Relaxed structures: C2/m SrBi2O4(100) on P42/nmc HfO2(100)

2 cells of SrBi2O4(100) on 3 of HfO2(100), with [001] along [011]; the film is strained by +4.2% and +1.0% in the plane and −1.7% along its normal. The learned potential PET-MAD placed the film on the substrate, for up to three pairs of terminations. DFT then relaxed up to 6 Å on each side of the interface, with the rest of the substrate held and the rest of the film rigid, and the same atoms of each slab alone.

The interface (16 Bi, 33 Hf, 98 O and 8 Sr atoms), relaxed in r2SCAN+rVV10:
155
Lattice="3.5642 5.1523 0 -7.1284 5.1523 0 0 0 50.4" pbc="T T F"
O -5.347 6.063 6.945
O -1.782 6.063 6.945
O 1.782 6.063 6.945
O -1.783 3.343 7.011
O 1.781 3.343 7.011
O -1.783 8.495 7.011
Hf -0.001 2.046 7.285
Hf -3.565 7.199 7.285
Hf -0.001 7.199 7.285
Hf -5.346 4.676 8.55
Hf -1.782 4.676 8.55
Hf 1.782 4.676 8.55
O 0.001 0.693 8.797
O -3.565 3.313 8.844
O -0.001 3.313 8.844
O -3.563 5.846 8.797
O 0.001 5.846 8.797
O -3.565 8.465 8.844
O -5.348 4.135 10.61
O -1.784 4.135 10.61
O 1.78 4.135 10.61
O -1.782 1.568 10.766
Hf 0.002 2.522 10.776
O -5.346 6.72 10.766
O -1.782 6.72 10.766
Hf -3.562 7.675 10.776
Hf 0.002 7.675 10.776
O 0 1.038 12.45
O -3.564 3.615 12.45
O 0 3.614 12.45
Hf -5.346 5.152 12.45
Hf -1.782 5.152 12.45
Hf 1.782 5.152 12.45
O -3.564 6.191 12.45
O 0 6.191 12.45
O -3.564 8.767 12.45
O -1.782 1.538 14.232
Hf -3.564 2.576 14.232
Hf 0 2.576 14.232
O -5.346 4.114 14.232
O -1.782 4.114 14.232
O 1.782 4.114 14.232
O -5.346 6.69 14.232
O -1.782 6.69 14.232
Hf -3.564 7.728 14.232
O 0 1.038 16.014
O -3.564 3.615 16.014
O 0 3.614 16.014
Hf -5.346 5.152 16.014
Hf -1.782 5.152 16.014
Hf 1.782 5.152 16.014
O -3.564 6.191 16.014
O 0 6.191 16.014
O -3.564 8.767 16.014
O -1.782 1.538 17.796
Hf -3.564 2.576 17.796
Hf 0 2.576 17.796
O -5.346 4.114 17.796
O -1.782 4.114 17.796
O 1.782 4.114 17.796
O -5.346 6.69 17.796
O -1.782 6.69 17.796
Hf -3.564 7.728 17.796
O 0 1.038 19.578
O -3.564 3.615 19.578
O 0 3.614 19.578
Hf -5.346 5.152 19.578
Hf -1.782 5.152 19.578
Hf 1.782 5.152 19.578
O -3.564 6.191 19.578
O 0 6.191 19.578
O -3.564 8.767 19.578
O -1.789 1.562 21.291
Hf -0.002 2.518 21.256
O -5.345 6.723 21.267
O -1.779 6.714 21.323
Hf -3.563 7.687 21.297
Hf 0 7.697 21.298
O -5.332 4.135 21.405
O -1.803 4.136 21.381
O 1.792 4.136 21.395
O 0.005 0.848 23.148
O -0.024 3.449 23.115
O -3.528 3.443 23.2
O -3.601 5.985 23.193
O 0.021 5.976 23.23
O -3.562 8.607 23.178
Hf -5.338 4.83 23.388
Hf -1.789 4.823 23.37
Hf 1.779 4.846 23.367
Hf -0.006 2.214 24.671
Hf -3.568 7.363 24.792
Hf -0.009 7.358 24.836
O -1.804 6.227 24.919
O -1.708 3.564 25.049
O 1.741 3.555 24.952
O 1.823 6.233 25.04
O -1.771 8.709 24.971
O -5.389 6.235 25.062
O -0.34 7.277 26.993
O -3.3 7.467 26.975
Bi -1.704 5.447 27.4
Bi 1.659 3.026 27.61
Bi -5.573 4.057 27.563
Bi -1.831 1.391 27.861
O 3.002 4.669 28.003
O 0.365 4.862 27.987
O -2.199 5.234 29.4
O 1.524 2.355 29.532
O -1.806 8.832 29.558
O -1.992 1.574 29.884
Sr 0.223 4.733 30.625
Sr -3.297 7.231 30.61
Sr -3.276 3.497 30.927
Sr 0.269 0.919 31.022
O 2.498 4.081 31.664
O -1.057 6.636 31.676
O -0.855 3.063 32.164
O -4.42 5.639 32.164
Bi 2.454 4.021 33.669
Bi -1.11 6.597 33.669
O 0.138 0.641 33.791
O -3.427 3.217 33.791
O 1.052 5.861 33.758
O -2.512 8.437 33.758
Bi -1.28 2.45 34.063
Bi -4.844 5.026 34.063
Bi 0.438 4.971 36.918
Bi -3.127 7.547 36.918
O -1.894 1.561 37.221
O -5.458 4.137 37.221
O 2.586 4.204 37.19
O -0.979 6.78 37.19
Bi 0.267 0.824 37.312
Bi -3.298 3.401 37.312
O 0.012 4.359 38.815
O -3.553 6.935 38.815
O 0.243 0.808 39.325
O -3.322 3.384 39.325
Sr 2.419 3.981 39.991
Sr -1.145 6.557 39.991
Sr -1.069 2.769 40.398
Sr -4.633 5.346 40.398
O 1.096 5.933 41.081
O -2.468 8.509 41.081
O 1.345 2.378 41.539
O -2.22 4.954 41.539
O 3.268 5.229 43.113
Bi 1.107 5.978 43.092
O -0.296 7.805 43.113
Bi -2.457 8.554 43.092
O -1.206 2.581 43.158
O -4.77 5.157 43.158
Bi 0.94 1.794 43.432
Bi -2.625 4.37 43.432

The strained slab of C2/m SrBi2O4(100) alone (16 Bi, 32 O and 8 Sr atoms), relaxed in r2SCAN+rVV10:
56
Lattice="3.5642 5.1523 0 -7.1284 5.1523 0 0 0 30.24" pbc="T T F"
Bi 1.787 3.081 7.173
Bi -1.777 5.657 7.173
Bi -1.954 1.465 7.534
Bi -5.518 4.041 7.534
O 3.013 4.793 7.512
O 0.358 4.864 7.47
O -3.206 7.441 7.47
O -0.551 7.37 7.512
O 1.367 2.482 9.054
O -2.197 5.058 9.054
O -1.944 1.508 9.538
O -5.508 4.085 9.538
Sr 0.224 4.668 10.211
Sr -3.34 7.244 10.211
Sr 0.295 0.885 10.63
Sr -3.269 3.461 10.63
O 2.473 4.052 11.29
O -1.091 6.628 11.29
O -0.858 3.079 11.792
O -4.423 5.655 11.792
Bi 2.451 4.038 13.296
Bi -1.113 6.614 13.296
O 0.135 0.657 13.419
O -3.43 3.233 13.419
O 1.049 5.877 13.385
O -2.515 8.454 13.385
Bi -1.283 2.466 13.69
Bi -4.847 5.043 13.69
Bi 0.435 4.987 16.546
Bi -3.13 7.563 16.546
O -1.897 1.577 16.848
O -5.461 4.153 16.848
O 2.583 4.22 16.817
O -0.982 6.797 16.817
Bi 0.264 0.841 16.939
Bi -3.3 3.417 16.939
O 0.009 4.376 18.442
O -3.556 6.952 18.442
O 0.24 0.825 18.953
O -3.325 3.401 18.953
Sr 2.416 3.997 19.619
Sr -1.148 6.574 19.619
Sr -1.072 2.786 20.026
Sr -4.636 5.362 20.026
O 1.093 5.949 20.709
O -2.471 8.525 20.709
O 1.342 2.394 21.166
O -2.223 4.971 21.166
O 3.265 5.246 22.741
Bi 1.104 5.994 22.719
O -0.299 7.822 22.741
Bi -2.46 8.57 22.719
O -1.209 2.598 22.786
O -4.773 5.174 22.786
Bi 0.936 1.81 23.059
Bi -2.628 4.387 23.059
